Relaxed structures from a DFT study of O at the Σ11 (113)[1-10] symmetric tilt grain boundary in fcc Ir

They can include metastable forms and reference structures, such as a clean host or a free molecule. Learned potentials proposed many of the starting structures, and made any amorphous part.

A slab (154 Ir and 1 O atoms), relaxed in r2SCAN with the first 21 atoms held:
155
Lattice="9.5158 -4.5086 0 0 9.0173 0 0 0 37.1" pbc="T T F"
Ir 2.036 0.199 17.839
Ir 4.755 0.199 17.839
Ir 7.474 0.199 17.839
Ir 0.677 4.708 17.839
Ir 3.396 4.707 17.839
Ir 6.114 4.707 17.839
Ir 8.833 4.707 17.839
Ir 7.474 -2.278 19.133
Ir 0.677 2.231 19.133
Ir 3.396 2.231 19.133
Ir 6.114 2.231 19.133
Ir 8.833 2.231 19.133
Ir 2.036 6.739 19.133
Ir 4.755 6.739 19.133
Ir 2.036 0.206 20.416
Ir 4.755 0.206 20.416
Ir 7.474 0.206 20.416
Ir 0.677 4.715 20.416
Ir 3.396 4.715 20.416
Ir 6.114 4.715 20.416
Ir 8.833 4.715 20.416
Ir 4.755 -2.199 6.493
Ir 7.474 -2.199 6.493
Ir 0.677 2.31 6.493
Ir 3.395 2.309 6.493
Ir 6.114 2.309 6.493
Ir 8.833 2.31 6.493
Ir 2.036 6.818 6.493
Ir 0.674 -0.177 7.389
Ir 3.393 -0.177 7.389
Ir 6.112 -0.177 7.389
Ir 8.831 -0.177 7.39
Ir 2.034 4.332 7.389
Ir 4.752 4.331 7.39
Ir 7.471 4.331 7.39
Ir 6.114 -2.693 8.666
Ir 8.833 -2.693 8.666
Ir 2.036 1.815 8.666
Ir 4.755 1.815 8.666
Ir 7.473 1.815 8.666
Ir 0.676 6.324 8.666
Ir 3.395 6.324 8.666
Ir 2.037 -0.614 9.792
Ir 4.756 -0.614 9.792
Ir 7.475 -0.614 9.792
Ir 0.678 3.895 9.792
Ir 3.397 3.895 9.792
Ir 6.116 3.895 9.792
Ir 8.834 3.895 9.792
Ir 7.473 -3.074 10.943
Ir 0.675 1.435 10.943
Ir 3.394 1.435 10.943
Ir 6.113 1.435 10.943
Ir 8.832 1.435 10.943
Ir 2.035 5.943 10.943
Ir 4.754 5.944 10.943
Ir 3.395 -1.025 12.098
Ir 6.113 -1.025 12.098
Ir 8.832 -1.025 12.098
Ir 2.035 3.484 12.097
Ir 4.754 3.484 12.098
Ir 7.473 3.484 12.098
Ir 0.676 7.992 12.098
Ir 8.833 -3.482 13.276
Ir 2.036 1.026 13.276
Ir 4.755 1.026 13.276
Ir 7.474 1.026 13.275
Ir 0.677 5.535 13.276
Ir 3.395 5.535 13.276
Ir 6.114 5.535 13.276
Ir 4.754 -1.437 14.425
Ir 7.473 -1.437 14.425
Ir 0.676 3.072 14.426
Ir 3.395 3.072 14.426
Ir 6.114 3.072 14.425
Ir 8.833 3.072 14.425
Ir 2.036 7.581 14.425
Ir 0.675 0.618 15.578
Ir 3.395 0.618 15.578
Ir 6.114 0.618 15.578
Ir 8.832 0.618 15.578
Ir 2.035 5.127 15.578
Ir 4.754 5.127 15.578
Ir 7.473 5.127 15.578
Ir 6.115 -1.841 16.787
Ir 8.834 -1.841 16.788
Ir 2.037 2.668 16.786
Ir 4.756 2.667 16.788
Ir 7.475 2.667 16.787
Ir 0.678 7.176 16.788
Ir 3.397 7.176 16.788
Ir 6.115 -1.837 21.468
Ir 8.832 -1.836 21.474
Ir 2.036 2.672 21.468
Ir 4.756 2.673 21.473
Ir 7.474 2.671 21.468
Ir 0.676 7.18 21.47
Ir 3.396 7.18 21.469
Ir 0.678 0.623 22.69
Ir 3.394 0.622 22.691
Ir 6.114 0.62 22.685
Ir 8.832 0.623 22.688
Ir 2.036 5.131 22.691
Ir 4.755 5.131 22.689
Ir 7.473 5.129 22.686
Ir 4.748 -1.431 23.821
Ir 7.473 -1.434 23.817
Ir 0.678 3.077 23.816
Ir 3.394 3.077 23.816
Ir 6.116 3.074 23.816
Ir 8.84 3.078 23.821
Ir 2.036 7.584 23.817
Ir 8.832 -3.481 25.002
Ir 2.036 1.028 25.005
Ir 4.756 1.027 25.002
Ir 7.475 1.027 25.001
Ir 0.678 5.538 25.005
Ir 3.394 5.537 25.006
Ir 6.113 5.535 25.001
Ir 6.123 -1.025 26.135
Ir 7.461 3.482 26.135
Ir 3.397 -1.021 26.164
Ir 8.833 -1.025 26.15
Ir 2.035 3.484 26.151
Ir 4.752 3.484 26.151
Ir 0.673 7.996 26.163
Ir 7.47 -3.079 27.303
Ir 0.67 1.437 27.312
Ir 3.401 1.437 27.312
Ir 6.117 1.429 27.303
Ir 8.822 1.444 27.304
Ir 2.035 5.951 27.31
Ir 4.766 5.952 27.303
Ir 2.036 -0.629 28.436
Ir 7.476 -0.648 28.432
Ir 0.678 3.877 28.442
Ir 3.394 3.88 28.443
Ir 6.113 3.862 28.431
Ir 4.744 -0.635 28.452
Ir 8.845 3.873 28.451
Ir 2.036 1.892 29.615
Ir 8.834 -2.655 29.689
Ir 6.112 -2.644 29.707
Ir 4.753 1.854 29.691
Ir 7.473 1.867 29.706
Ir 0.662 6.367 29.659
Ir 3.409 6.368 29.658
Ir 6.113 -0.151 30.605
Ir 8.828 -0.157 30.616
Ir 2.036 4.363 30.625
Ir 4.76 4.351 30.615
Ir 7.477 4.358 30.605
Ir 0.608 -0.169 30.733
Ir 3.463 -0.167 30.732
O 2.037 -0.307 31.984

A slab (153 Ir and 1 O atoms), relaxed in r2SCAN with the first 21 atoms held:
154
Lattice="9.5158 -4.5086 0 0 9.0173 0 0 0 37.1" pbc="T T F"
Ir 2.036 0.199 17.839
Ir 4.755 0.199 17.839
Ir 7.474 0.199 17.839
Ir 0.677 4.708 17.839
Ir 3.396 4.707 17.839
Ir 6.114 4.707 17.839
Ir 8.833 4.707 17.839
Ir 7.474 -2.278 19.133
Ir 0.677 2.231 19.133
Ir 3.396 2.231 19.133
Ir 6.114 2.231 19.133
Ir 8.833 2.231 19.133
Ir 2.036 6.739 19.133
Ir 4.755 6.739 19.133
Ir 2.036 0.206 20.416
Ir 4.755 0.206 20.416
Ir 7.474 0.206 20.416
Ir 0.677 4.715 20.416
Ir 3.396 4.715 20.416
Ir 6.114 4.715 20.416
Ir 8.833 4.715 20.416
Ir 4.755 -2.207 6.492
Ir 7.473 -2.207 6.492
Ir 0.676 2.302 6.492
Ir 3.396 2.302 6.492
Ir 6.114 2.302 6.492
Ir 8.833 2.302 6.492
Ir 2.036 6.811 6.492
Ir 0.674 -0.185 7.388
Ir 3.393 -0.185 7.388
Ir 6.111 -0.184 7.388
Ir 8.83 -0.185 7.388
Ir 2.033 4.324 7.388
Ir 4.752 4.324 7.388
Ir 7.471 4.324 7.388
Ir 6.114 -2.7 8.665
Ir 8.833 -2.7 8.665
Ir 2.036 1.808 8.665
Ir 4.754 1.808 8.665
Ir 7.473 1.808 8.665
Ir 0.676 6.317 8.665
Ir 3.395 6.317 8.665
Ir 2.037 -0.62 9.791
Ir 4.756 -0.62 9.791
Ir 7.475 -0.62 9.792
Ir 0.678 3.888 9.791
Ir 3.397 3.888 9.791
Ir 6.115 3.888 9.792
Ir 8.834 3.888 9.791
Ir 7.473 -3.08 10.942
Ir 0.675 1.429 10.942
Ir 3.394 1.429 10.942
Ir 6.113 1.429 10.942
Ir 8.832 1.429 10.942
Ir 2.035 5.937 10.942
Ir 4.754 5.937 10.942
Ir 3.395 -1.03 12.097
Ir 6.113 -1.03 12.097
Ir 8.832 -1.03 12.097
Ir 2.035 3.478 12.097
Ir 4.754 3.478 12.097
Ir 7.473 3.478 12.097
Ir 0.676 7.987 12.097
Ir 8.833 -3.487 13.275
Ir 2.036 1.022 13.275
Ir 4.755 1.022 13.275
Ir 7.474 1.022 13.275
Ir 0.677 5.53 13.275
Ir 3.396 5.53 13.275
Ir 6.114 5.53 13.275
Ir 4.755 -1.44 14.424
Ir 7.473 -1.44 14.424
Ir 0.676 3.068 14.424
Ir 3.395 3.068 14.425
Ir 6.114 3.069 14.424
Ir 8.833 3.068 14.424
Ir 2.036 7.577 14.427
Ir 0.675 0.616 15.578
Ir 3.395 0.616 15.578
Ir 6.113 0.616 15.577
Ir 8.832 0.615 15.578
Ir 2.035 5.124 15.578
Ir 4.754 5.124 15.578
Ir 7.473 5.125 15.577
Ir 6.115 -1.842 16.788
Ir 8.835 -1.842 16.787
Ir 2.037 2.667 16.788
Ir 4.756 2.666 16.787
Ir 7.475 2.666 16.788
Ir 0.677 7.175 16.787
Ir 3.397 7.175 16.787
Ir 6.117 -1.835 21.473
Ir 8.835 -1.836 21.47
Ir 2.036 2.673 21.468
Ir 4.754 2.673 21.469
Ir 7.472 2.673 21.474
Ir 0.677 7.179 21.465
Ir 3.395 7.18 21.466
Ir 0.679 0.623 22.688
Ir 3.394 0.622 22.689
Ir 6.114 0.623 22.683
Ir 8.835 0.624 22.69
Ir 2.037 5.131 22.692
Ir 4.752 5.134 22.691
Ir 7.473 5.13 22.684
Ir 4.753 -1.434 23.811
Ir 7.484 -1.433 23.828
Ir 0.681 3.078 23.823
Ir 3.391 3.077 23.822
Ir 6.106 3.076 23.828
Ir 8.836 3.073 23.812
Ir 2.036 7.586 23.814
Ir 8.838 -3.482 24.998
Ir 2.035 1.029 25.007
Ir 4.749 1.025 24.999
Ir 7.464 1.024 24.985
Ir 0.673 5.539 25.013
Ir 3.4 5.538 25.013
Ir 6.124 5.532 24.986
Ir 3.389 -1.025 26.145
Ir 8.827 -1.019 26.145
Ir 4.76 3.491 26.145
Ir 0.681 7.993 26.144
Ir 6.108 -1.023 26.157
Ir 2.035 3.489 26.16
Ir 7.478 3.486 26.156
Ir 7.483 -3.084 27.298
Ir 6.105 1.424 27.297
Ir 8.831 1.436 27.322
Ir 0.668 1.46 27.308
Ir 3.403 1.461 27.307
Ir 2.036 5.944 27.317
Ir 4.756 5.944 27.322
Ir 4.725 -0.66 28.421
Ir 7.483 -0.64 28.413
Ir 8.864 3.847 28.422
Ir 6.105 3.867 28.412
Ir 2.036 -0.632 28.469
Ir 0.707 3.905 28.474
Ir 3.365 3.905 28.474
Ir 2.036 1.839 29.587
Ir 6.121 -2.622 29.688
Ir 8.852 -2.594 29.733
Ir 4.734 1.913 29.731
Ir 7.465 1.886 29.688
Ir 0.599 6.346 29.695
Ir 3.47 6.347 29.691
Ir 8.704 -0.199 30.614
Ir 0.642 -0.091 30.622
Ir 3.428 -0.093 30.624
Ir 6.087 -0.128 30.583
Ir 4.882 4.31 30.612
Ir 7.499 4.38 30.582
O 2.036 6.215 31

A slab (153 Ir and 1 O atoms), relaxed in r2SCAN with the first 21 atoms held:
154
Lattice="9.5158 -4.5086 0 0 9.0173 0 0 0 37.1" pbc="T T F"
Ir 2.036 0.199 17.839
Ir 4.755 0.199 17.839
Ir 7.474 0.199 17.839
Ir 0.677 4.708 17.839
Ir 3.396 4.707 17.839
Ir 6.114 4.707 17.839
Ir 8.833 4.707 17.839
Ir 7.474 -2.278 19.133
Ir 0.677 2.231 19.133
Ir 3.396 2.231 19.133
Ir 6.114 2.231 19.133
Ir 8.833 2.231 19.133
Ir 2.036 6.739 19.133
Ir 4.755 6.739 19.133
Ir 2.036 0.206 20.416
Ir 4.755 0.206 20.416
Ir 7.474 0.206 20.416
Ir 0.677 4.715 20.416
Ir 3.396 4.715 20.416
Ir 6.114 4.715 20.416
Ir 8.833 4.715 20.416
O 2.032 5.209 5.495
Ir 4.803 -2.202 6.497
Ir 7.464 -2.211 6.496
Ir 0.622 2.244 6.46
Ir 3.45 2.246 6.461
Ir 6.125 2.298 6.497
Ir 8.784 2.306 6.497
Ir 2.036 6.823 6.466
Ir 2.035 4.269 7.257
Ir 0.684 -0.193 7.373
Ir 3.383 -0.193 7.37
Ir 6.112 -0.176 7.402
Ir 8.818 -0.196 7.417
Ir 4.767 4.314 7.416
Ir 7.471 4.333 7.404
Ir 2.037 1.85 8.634
Ir 6.112 -2.705 8.674
Ir 8.838 -2.686 8.675
Ir 4.75 1.821 8.675
Ir 7.478 1.802 8.675
Ir 0.668 6.332 8.669
Ir 3.404 6.332 8.668
Ir 2.037 -0.613 9.782
Ir 4.749 -0.621 9.789
Ir 7.467 -0.625 9.811
Ir 0.684 3.897 9.776
Ir 3.391 3.897 9.777
Ir 6.122 3.884 9.81
Ir 8.841 3.888 9.789
Ir 7.478 -3.084 10.94
Ir 0.682 1.434 10.936
Ir 3.39 1.434 10.937
Ir 6.109 1.425 10.94
Ir 8.836 1.426 10.943
Ir 2.035 5.934 10.942
Ir 4.751 5.935 10.942
Ir 3.391 -1.026 12.097
Ir 6.109 -1.026 12.101
Ir 8.831 -1.027 12.1
Ir 2.035 3.483 12.092
Ir 4.755 3.481 12.101
Ir 7.478 3.482 12.1
Ir 0.679 7.991 12.097
Ir 8.837 -3.484 13.275
Ir 2.036 1.025 13.273
Ir 4.752 1.024 13.275
Ir 7.475 1.023 13.276
Ir 0.677 5.532 13.275
Ir 3.395 5.531 13.274
Ir 6.113 5.532 13.275
Ir 4.754 -1.438 14.423
Ir 7.474 -1.44 14.422
Ir 0.676 3.069 14.425
Ir 3.395 3.069 14.425
Ir 6.113 3.069 14.422
Ir 8.832 3.07 14.423
Ir 2.036 7.576 14.428
Ir 0.676 0.617 15.578
Ir 3.394 0.616 15.578
Ir 6.112 0.617 15.578
Ir 8.834 0.617 15.578
Ir 2.035 5.123 15.578
Ir 4.753 5.126 15.578
Ir 7.474 5.125 15.577
Ir 6.116 -1.841 16.785
Ir 8.834 -1.841 16.786
Ir 2.037 2.666 16.79
Ir 4.756 2.667 16.787
Ir 7.475 2.667 16.784
Ir 0.678 7.175 16.788
Ir 3.396 7.176 16.788
Ir 6.118 -1.835 21.475
Ir 8.835 -1.836 21.471
Ir 2.036 2.672 21.468
Ir 4.754 2.673 21.47
Ir 7.471 2.674 21.476
Ir 0.676 7.179 21.465
Ir 3.396 7.18 21.465
Ir 0.677 0.622 22.688
Ir 3.396 0.622 22.688
Ir 6.116 0.623 22.685
Ir 8.829 0.624 22.688
Ir 2.037 5.13 22.693
Ir 4.759 5.133 22.689
Ir 7.472 5.131 22.685
Ir 4.754 -1.433 23.812
Ir 7.483 -1.432 23.83
Ir 0.68 3.077 23.821
Ir 3.392 3.076 23.82
Ir 6.106 3.077 23.831
Ir 8.835 3.075 23.812
Ir 2.036 7.585 23.813
Ir 8.838 -3.482 24.998
Ir 2.036 1.028 25.006
Ir 4.749 1.026 24.998
Ir 7.472 1.029 25.002
Ir 0.677 5.537 25.005
Ir 3.394 5.536 25.006
Ir 6.115 5.538 25.003
Ir 3.391 -1.029 26.14
Ir 0.679 7.989 26.14
Ir 6.111 -1.02 26.158
Ir 8.832 -1.021 26.15
Ir 2.035 3.486 26.159
Ir 4.753 3.489 26.151
Ir 7.475 3.489 26.158
Ir 7.479 -3.083 27.305
Ir 6.111 1.426 27.304
Ir 8.826 1.431 27.305
Ir 0.67 1.456 27.302
Ir 3.402 1.456 27.301
Ir 2.036 5.946 27.343
Ir 4.763 5.94 27.306
Ir 4.736 -0.64 28.419
Ir 7.484 -0.639 28.419
Ir 6.105 3.869 28.42
Ir 8.854 3.866 28.42
Ir 2.036 -0.645 28.46
Ir 0.72 3.895 28.493
Ir 3.353 3.895 28.494
Ir 2.037 1.808 29.591
Ir 0.651 6.351 29.616
Ir 3.421 6.353 29.615
Ir 6.14 -2.612 29.714
Ir 8.858 -2.604 29.716
Ir 4.728 1.903 29.713
Ir 7.447 1.899 29.715
Ir 0.663 -0.154 30.617
Ir 3.41 -0.156 30.617
Ir 6.095 -0.135 30.591
Ir 8.758 -0.135 30.587
Ir 4.828 4.375 30.586
Ir 7.494 4.373 30.592
